Relaxed structures from a DFT study of the reaction In(CH3)3(g) → In(CH3)2* + CH3* (dissociative adsorption; In(CH3)2 goes to the N rest atom and CH3 to the Ga adatom) at an adatom and the nearest rest atom (bare Ga and bare N) on clean GaN(000-1)-2×2 with Ga adatoms

They can include metastable forms and reference structures, such as a clean host or a free molecule. Learned potentials proposed many of the starting structures, and made any amorphous part.

A slab (C3Ga51H27InN51), relaxed in r2SCAN+rVV10 with the first 45 atoms held:
133
Lattice="11.0051 0 0 -5.5026 9.5307 0 0 0 27.5" pbc="T T F"
H 0.884 0.057 6
H 2.359 0.795 6
H 7.762 2.325 6
H 6.386 3.234 6
H 7.861 3.972 6
H 2.26 5.502 6
H 0.884 6.411 6
H 2.359 7.149 6
H -3.243 8.679 6
N 1.834 0 6.337
N 7.337 3.177 6.337
N 1.834 6.354 6.337
H 7.337 0 6.707
H -0.917 1.588 6.707
H 4.586 1.588 6.707
H 1.834 3.177 6.707
H -0.917 4.765 6.707
H 4.585 4.765 6.707
H -3.668 6.354 6.707
H -0.917 7.942 6.707
H 4.585 7.942 6.707
Ga 1.834 0 8.277
Ga 7.337 0 8.277
Ga -0.917 1.588 8.277
Ga 4.586 1.588 8.277
Ga 1.834 3.177 8.277
Ga 7.337 3.177 8.277
Ga -0.917 4.765 8.277
Ga 4.585 4.765 8.277
Ga -3.668 6.354 8.277
Ga 1.834 6.354 8.277
Ga -0.917 7.942 8.277
Ga 4.585 7.942 8.277
N 3.668 0 8.915
N 9.171 0 8.915
N 0.917 1.588 8.915
N 6.42 1.588 8.915
N -1.834 3.177 8.915
N 3.668 3.177 8.915
N 0.917 4.765 8.915
N 6.42 4.765 8.915
N -1.834 6.354 8.915
N 3.668 6.354 8.915
N -4.585 7.942 8.915
N 0.917 7.942 8.915
Ga 9.169 0.004 10.855
Ga 0.919 1.586 10.855
Ga 6.43 1.59 10.862
Ga 3.664 3.184 10.85
Ga 9.166 3.172 10.867
Ga 0.924 4.767 10.867
Ga 6.421 4.762 10.855
Ga 3.663 6.349 10.867
Ga -1.837 6.358 10.855
Ga -4.578 7.944 10.867
Ga 0.918 7.94 10.855
Ga -1.841 9.522 10.862
N 1.831 0.01 11.525
N -0.904 1.589 11.514
N 4.586 1.587 11.457
N 1.83 3.166 11.519
N 7.33 3.185 11.525
N -0.916 4.764 11.47
N 4.597 4.763 11.519
N 7.33 6.343 11.514
N 1.828 6.364 11.52
N -0.906 7.945 11.519
N 4.586 7.941 11.47
N 1.826 9.522 11.519
Ga 4.586 1.588 13.368
Ga -0.917 4.765 13.396
Ga 4.586 7.942 13.396
Ga 1.818 0.024 13.478
Ga -0.894 1.588 13.467
Ga 1.817 3.152 13.472
Ga 7.324 3.203 13.477
Ga 4.615 4.767 13.472
Ga 7.326 6.334 13.468
Ga 1.823 6.373 13.473
Ga -0.887 7.94 13.472
Ga 1.822 9.504 13.472
N 3.68 0.018 14.041
N 6.398 1.588 14.04
N -1.834 3.178 14.034
N 3.679 3.158 14.039
N 0.916 4.764 14.034
N -1.833 6.353 14.032
N 3.67 6.354 14.034
N 6.419 7.942 14.034
N 3.668 9.529 14.032
N 0.913 1.589 14.266
N 6.422 4.769 14.266
N 0.919 7.939 14.266
Ga 3.707 0.064 15.944
Ga 6.344 1.588 15.943
Ga 3.706 3.111 15.942
Ga -1.784 3.279 15.958
Ga 0.803 4.756 15.957
Ga -1.77 6.26 15.956
Ga 3.733 6.448 15.957
Ga 6.307 7.95 15.957
Ga 3.718 9.428 15.956
Ga 0.912 1.587 16.346
Ga 6.423 4.769 16.347
Ga 0.919 7.938 16.346
N -0.917 4.766 16.641
N 4.586 7.942 16.641
N 7.392 0.109 16.723
N 4.585 1.589 16.715
N 9.96 1.588 16.74
N 7.392 3.067 16.724
N 1.902 3.278 16.724
N 4.464 4.758 16.724
N 1.899 6.242 16.739
N -3.604 6.464 16.74
N -1.039 7.948 16.723
N -3.601 9.428 16.723
Ga 8.265 1.587 17.712
Ga 2.746 4.774 17.711
Ga -2.757 7.932 17.715
In 4.587 1.595 18.925
H 7.095 0.655 19.265
H 7.099 2.526 19.273
H 2.518 3.3 19.279
H 4.137 4.237 19.279
H -1.355 8.488 19.253
H -2.978 9.425 19.256
C 6.698 1.59 19.682
C 3.531 3.418 19.687
C -1.972 9.292 19.674
H -2.064 9.129 20.748
H 6.875 1.584 20.758
H 3.445 3.565 20.764
